Relaxed structures from a DFT study of [AlMe2(OiPr)]2 adsorbed on hydroxylated α-Al2O3(0001), with 15.3 bridging OH per nm²

They can include metastable forms and reference structures, such as a clean host or a free molecule. Learned potentials proposed many of the starting structures, and made any amorphous part.

The free adsorbate (Al2C10H26O2), relaxed in r2SCAN+rVV10:
40
Al2C10H26O2
Al -1.253 -0.526 0.361
C -2.834 -0.044 -0.688
H -3.274 -0.921 -1.174
H -3.633 0.399 -0.085
H -2.6 0.67 -1.483
C -1.386 -1.725 1.902
H -1.84 -2.691 1.659
H -2.007 -1.292 2.693
H -0.409 -1.934 2.349
C 0.613 3.022 1.633
C -0.608 2.251 1.173
C -1.625 2.079 2.283
O -0.197 0.953 0.707
H 1.101 2.497 2.457
H 1.334 3.143 0.821
H 0.326 4.017 1.974
H -1.073 2.772 0.327
H -1.18 1.536 3.12
H -2.501 1.529 1.936
H -1.963 3.053 2.64
Al 1.254 0.525 -0.359
C 2.835 0.044 0.689
H 3.274 0.921 1.176
H 3.634 -0.398 0.087
H 2.601 -0.671 1.485
C 1.387 1.724 -1.9
H 1.844 2.688 -1.659
H 2.003 1.288 -2.693
H 0.409 1.936 -2.345
C -0.615 -3.02 -1.637
C 0.607 -2.252 -1.174
C 1.625 -2.079 -2.283
O 0.198 -0.955 -0.705
H -1.101 -2.492 -2.46
H -1.336 -3.142 -0.826
H -0.329 -4.015 -1.981
H 1.071 -2.776 -0.328
H 1.183 -1.534 -3.118
H 2.502 -1.531 -1.933
H 1.963 -3.053 -2.642

A slab (Al51C10H47O86), relaxed in r2SCAN+rVV10 with the first 35 atoms held:
194
Lattice="12.5758 0 0 -6.2879 10.891 0 0 0 31" pbc="T T F"
Al 0.001 0 5
Al 8.085 1.556 5
Al 3.594 3.112 5
Al -0.897 4.668 5
Al 7.187 6.224 5
Al 2.696 7.78 5
Al -1.796 9.335 5
O 11.002 0.59 5.137
O 1.299 1.069 5.137
O 3.871 1.453 5.137
O 6.511 2.146 5.137
O 9.383 2.625 5.137
O -0.621 3.009 5.137
O 2.019 3.702 5.137
O 4.892 4.181 5.137
O 7.464 4.565 5.137
O -2.472 5.258 5.137
O 0.401 5.737 5.137
O 2.972 6.121 5.137
O 5.612 6.814 5.137
O -4.091 7.293 5.137
O -1.519 7.677 5.137
O 1.121 8.369 5.137
O 3.994 8.848 5.137
O 6.565 9.233 5.137
O -3.37 9.925 5.137
O -0.498 10.404 5.137
O 2.074 10.789 5.137
Al 5.391 1.038 6.002
Al 0.899 2.594 6.002
Al 8.984 4.149 6.002
Al 4.492 5.705 6.002
Al 0.001 7.261 6.002
Al -4.49 8.817 6.002
Al 3.594 10.373 6.002
Al 2.695 0.519 6.281
Al 10.78 2.075 6.281
Al 6.289 3.631 6.28
Al 1.797 5.187 6.281
Al -2.694 6.743 6.28
Al 5.391 8.299 6.281
Al 0.899 9.854 6.28
O 4.275 0.066 7.281
O 6.789 0.56 7.279
O 9.598 0.933 7.279
O -0.215 1.622 7.28
O 2.298 2.115 7.279
O 5.107 2.489 7.28
O 7.869 3.176 7.281
O 10.382 3.67 7.277
O 0.615 4.045 7.279
O 3.377 4.733 7.28
O 5.891 5.226 7.277
O 8.7 5.601 7.277
O -1.114 6.289 7.28
O 1.399 6.783 7.278
O 4.208 7.155 7.279
O 6.97 7.845 7.28
O -3.092 8.339 7.277
O -0.283 8.713 7.279
O 2.478 9.401 7.28
O 4.992 9.894 7.278
O -4.775 10.269 7.28
Al 3.594 3.111 8.149
Al -0.897 4.666 8.15
Al 7.188 6.222 8.149
Al -1.795 9.334 8.15
Al 0 0 8.153
Al 8.088 1.554 8.152
Al 2.697 7.778 8.151
Al 5.388 1.038 8.611
Al 0.895 2.594 8.613
Al 8.982 4.149 8.61
Al 4.489 5.707 8.611
Al -0.002 7.262 8.61
Al -4.495 8.82 8.612
Al 3.592 10.372 8.612
O 8.361 0.12 9.466
O 11.186 0.481 9.465
O 1.112 0.965 9.468
O 3.87 1.677 9.466
O 6.694 2.033 9.47
O 9.197 2.52 9.468
O -0.623 3.233 9.463
O 2.203 3.589 9.47
O 4.707 4.077 9.465
O 7.465 4.788 9.46
O -2.288 5.146 9.463
O 0.215 5.633 9.464
O 2.967 6.341 9.463
O 5.798 6.7 9.466
O 8.3 7.189 9.464
O -1.521 7.903 9.459
O 1.304 8.255 9.471
O 3.805 8.74 9.463
O 6.562 9.456 9.464
O -3.187 9.815 9.469
O -0.684 10.301 9.466
Al 2.694 0.519 10.388
Al 10.782 2.074 10.39
Al 6.293 3.631 10.38
Al 1.794 5.184 10.39
Al -2.693 6.743 10.381
Al 5.39 8.295 10.392
Al 0.899 9.851 10.385
Al 12.552 0.018 10.726
Al 8.063 1.575 10.724
Al 3.575 3.131 10.718
Al -0.92 4.689 10.719
Al 7.169 6.249 10.719
Al 2.676 7.795 10.722
Al -1.82 9.357 10.72
O 6.941 0.44 11.616
O 9.603 1.102 11.572
O -0.424 1.54 11.632
O 2.452 2.001 11.615
O 5.115 2.66 11.573
O 7.666 3.098 11.63
O -2.046 3.56 11.608
H 8.426 3.706 11.644
O 0.62 4.215 11.569
O 3.178 4.657 11.624
O 6.058 5.106 11.612
H 3.92 5.287 11.627
O 8.71 5.769 11.565
O -1.319 6.217 11.614
O 1.553 6.667 11.621
H -0.569 6.835 11.631
O 4.218 7.309 11.558
O 6.76 7.763 11.629
O -2.942 8.224 11.61
O -0.278 8.879 11.565
O 2.278 9.32 11.63
O 5.122 9.782 11.586
H 3.035 9.933 11.634
O -4.769 10.435 11.568
O -2.217 10.878 11.632
H 4.824 0.601 11.651
H 0.326 2.157 11.658
H 7.503 8.389 11.661
H 7.348 0.148 12.435
H 2.858 1.699 12.431
H -1.659 3.298 12.448
H 6.506 4.796 12.403
H 1.951 6.378 12.447
H -2.539 7.932 12.431
H 9.775 1.364 12.475
H 5.273 2.954 12.471
H 0.739 4.495 12.477
H 8.882 6.029 12.469
H 4.39 7.558 12.467
H -0.127 9.155 12.468
H 5.395 9.537 12.474
H -4.61 10.682 12.478
H 2.918 3.668 13.816
H 4.977 5.181 13.841
H 0.032 5.895 13.831
H 3.566 8.726 13.826
H 1.258 9.04 14.154
H 5.195 8.147 14.255
H -0.046 4.274 14.534
H -0.246 8.192 14.554
C 4.255 8.548 14.657
H 3.767 2.467 14.82
C 3.148 3.368 14.842
H 5.841 3.959 14.805
C -0.056 5.345 14.772
H -0.12 9.939 14.834
C 5.188 4.834 14.855
C 0.429 8.993 14.865
H -1.068 5.55 15.141
H 4.505 9.532 15.072
H 2.219 3.114 15.36
H 5.731 5.618 15.391
C 3.888 4.486 15.55
O 3.052 5.664 15.564
Al 1.29 5.742 16.136
Al 3.563 7.372 16.064
O 1.737 7.531 16.283
C 0.937 8.727 16.272
H 4.081 4.209 16.595
H 1.598 9.547 16.579
H -0.85 7.765 16.986
C -0.183 8.58 17.28
H -0.775 9.495 17.332
H 5.602 7.164 17.634
H 1.161 3.787 17.816
C 4.528 7.334 17.765
C 1.112 4.879 17.883
H 4.44 8.291 18.291
H 0.214 8.363 18.272
H 0.15 5.109 18.351
H 4.162 6.566 18.452
H 1.889 5.188 18.589

A slab (Al51C10H47O86), relaxed in r2SCAN+rVV10 with the first 35 atoms held:
194
Lattice="12.5758 0 0 -6.2879 10.891 0 0 0 31" pbc="T T F"
Al 0.001 0 5
Al 8.085 1.556 5
Al 3.594 3.112 5
Al -0.897 4.668 5
Al 7.187 6.224 5
Al 2.696 7.78 5
Al -1.796 9.335 5
O 11.002 0.59 5.137
O 1.299 1.069 5.137
O 3.871 1.453 5.137
O 6.511 2.146 5.137
O 9.383 2.625 5.137
O -0.621 3.009 5.137
O 2.019 3.702 5.137
O 4.892 4.181 5.137
O 7.464 4.565 5.137
O -2.472 5.258 5.137
O 0.401 5.737 5.137
O 2.972 6.121 5.137
O 5.612 6.814 5.137
O -4.091 7.293 5.137
O -1.519 7.677 5.137
O 1.121 8.369 5.137
O 3.994 8.848 5.137
O 6.565 9.233 5.137
O -3.37 9.925 5.137
O -0.498 10.404 5.137
O 2.074 10.789 5.137
Al 5.391 1.038 6.002
Al 0.899 2.594 6.002
Al 8.984 4.149 6.002
Al 4.492 5.705 6.002
Al 0.001 7.261 6.002
Al -4.49 8.817 6.002
Al 3.594 10.373 6.002
Al 2.696 0.519 6.281
Al 10.78 2.075 6.281
Al 6.289 3.631 6.281
Al 1.797 5.187 6.281
Al -2.694 6.742 6.281
Al 5.39 8.299 6.281
Al 0.899 9.854 6.281
O 4.274 0.066 7.281
O 6.788 0.56 7.279
O 9.597 0.932 7.28
O -0.216 1.621 7.281
O 2.298 2.115 7.279
O 5.106 2.49 7.279
O 7.867 3.177 7.281
O 10.381 3.67 7.277
O 0.615 4.044 7.279
O 3.377 4.734 7.281
O 5.89 5.228 7.279
O 8.699 5.601 7.278
O -1.114 6.288 7.279
O 1.399 6.782 7.278
O 4.208 7.157 7.28
O 6.97 7.845 7.281
O -3.094 8.339 7.277
O -0.283 8.712 7.278
O 2.479 9.401 7.28
O 4.992 9.894 7.278
O -4.775 10.269 7.279
Al 3.595 3.112 8.15
Al 0.001 -0.001 8.151
Al 8.086 1.555 8.152
Al -0.898 4.666 8.151
Al 7.188 6.222 8.15
Al 2.695 7.779 8.15
Al -1.795 9.333 8.15
Al 5.387 1.037 8.611
Al 0.895 2.595 8.613
Al 8.981 4.148 8.611
Al 4.488 5.708 8.611
Al -0.003 7.262 8.612
Al -4.493 8.818 8.611
Al 3.589 10.375 8.612
O 8.355 0.118 9.466
O 11.186 0.477 9.469
O 1.114 0.966 9.468
O 3.871 1.678 9.467
O 6.69 2.034 9.473
O 9.193 2.516 9.464
O -0.624 3.231 9.464
O 2.202 3.591 9.47
O 4.705 4.079 9.466
O 7.462 4.789 9.464
O -2.288 5.147 9.462
O 0.214 5.632 9.467
O 2.972 6.344 9.467
O 5.796 6.703 9.47
O 8.297 7.189 9.467
O -1.527 7.897 9.455
O 1.308 8.257 9.464
O 3.808 8.745 9.466
O 6.566 9.457 9.464
O -3.188 9.813 9.471
O -0.687 10.299 9.464
Al 2.697 0.518 10.388
Al 10.778 2.072 10.394
Al 6.288 3.631 10.385
Al 1.796 5.187 10.391
Al -2.693 6.739 10.383
Al 5.392 8.299 10.385
Al 0.894 9.85 10.389
Al 12.556 0.023 10.722
Al 8.062 1.57 10.724
Al 3.568 3.134 10.718
Al -0.921 4.684 10.721
Al 7.165 6.247 10.721
Al 2.675 7.801 10.72
Al -1.819 9.351 10.722
O -0.275 8.87 11.538
O 6.925 0.448 11.609
H 4.837 0.587 11.639
O 9.602 1.091 11.567
O -0.428 1.537 11.633
O 2.455 1.997 11.619
O 5.108 2.673 11.584
O 7.671 3.102 11.625
O 10.516 3.559 11.582
H 8.428 3.714 11.621
O 0.621 4.21 11.568
O 3.172 4.655 11.633
O 6.043 5.114 11.614
H 3.921 5.275 11.649
O 8.704 5.768 11.569
O -1.322 6.206 11.626
O 1.548 6.671 11.612
H -0.569 6.821 11.641
O 4.215 7.325 11.573
O 6.765 7.766 11.632
O -2.94 8.22 11.613
O 2.275 9.323 11.629
O 5.148 9.777 11.612
H 3.02 9.949 11.644
O -4.767 10.436 11.574
O -2.214 10.876 11.63
H 0.313 2.165 11.667
H 7.521 8.379 11.652
H 2.882 1.699 12.426
H 6.454 4.837 12.436
H 1.937 6.388 12.442
H -2.535 7.931 12.435
H 5.564 9.478 12.424
H 7.271 0.167 12.459
H 9.777 1.347 12.473
H 5.215 3.031 12.465
H -1.783 3.321 12.47
H 0.775 4.463 12.478
H 8.876 6.035 12.472
H 4.378 7.61 12.472
H -0.094 9.018 12.468
H -4.609 10.72 12.474
H 9.241 2.737 13.818
H 1.126 9.323 13.841
H 5.155 1.226 13.929
H 6.842 3.226 13.877
H 3.343 9.188 14.249
H 10.747 1.93 14.301
H -0.584 9.461 14.324
H 4.535 10.487 14.318
C 9.914 2.545 14.662
H 5.606 4.189 14.741
C 0.43 9.244 14.684
H 4.01 2.229 14.847
H 4.994 8.848 14.813
C 4.184 9.584 14.822
C 4.865 1.554 14.931
C 6.451 3.506 14.861
H 10.342 3.513 14.946
H 0.43 8.193 14.993
H 7.238 4.045 15.397
H 4.543 0.68 15.502
C 6.019 2.263 15.615
O 7.141 1.361 15.696
Al 8.894 1.765 16.146
Al 0.866 10.462 16.15
C 3.783 9.894 16.254
O 2.675 10.815 16.265
H 11.567 0.516 16.589
H 5.735 2.529 16.641
H 3.432 8.978 16.743
H 5.758 9.79 17.11
C 4.921 10.487 17.061
H -1.055 10.089 17.829
C 8.969 2.628 17.899
H 8.564 3.646 17.878
C 0.035 10.173 17.897
H 4.599 10.719 18.077
H 9.998 2.724 18.261
H 0.378 9.241 18.36
H 6.539 0.085 18.608
H 8.412 2.082 18.666

The free adsorbate (Al2C10H26O2), relaxed in r2SCAN+rVV10:
40
Al2C10H26O2
Al -1.374 -0.613 0.135
C -1.976 -1.374 1.835
H -2.723 -0.731 2.314
H -2.451 -2.354 1.726
H -1.159 -1.489 2.554
C -2.559 -0.604 -1.421
H -3.446 0.019 -1.262
H -2.933 -1.606 -1.654
H -2.065 -0.23 -2.322
C 2.258 -2.39 -0.994
C 0.954 -2.408 -0.221
C -0.034 -3.409 -0.785
O 0.366 -1.095 -0.265
H 2.074 -2.12 -2.036
H 2.96 -1.67 -0.568
H 2.729 -3.373 -0.964
H 1.155 -2.644 0.832
H -0.268 -3.164 -1.823
H -0.962 -3.415 -0.209
H 0.385 -4.416 -0.751
Al 1.2 0.519 0.099
C 1.961 1.376 -1.487
H 2.917 0.926 -1.775
H 2.164 2.44 -1.329
H 1.3 1.303 -2.356
C 2.236 0.392 1.755
H 3.139 -0.218 1.645
H 2.578 1.373 2.101
H 1.656 -0.047 2.573
C -0.278 3.141 1.491
C -1.161 2.307 0.585
C -1.408 2.966 -0.759
O -0.553 1.019 0.391
H 0.684 3.336 1.009
H -0.095 2.627 2.435
H -0.748 4.102 1.702
H -2.121 2.127 1.085
H -0.46 3.147 -1.269
H -2.025 2.329 -1.393
H -1.917 3.922 -0.626
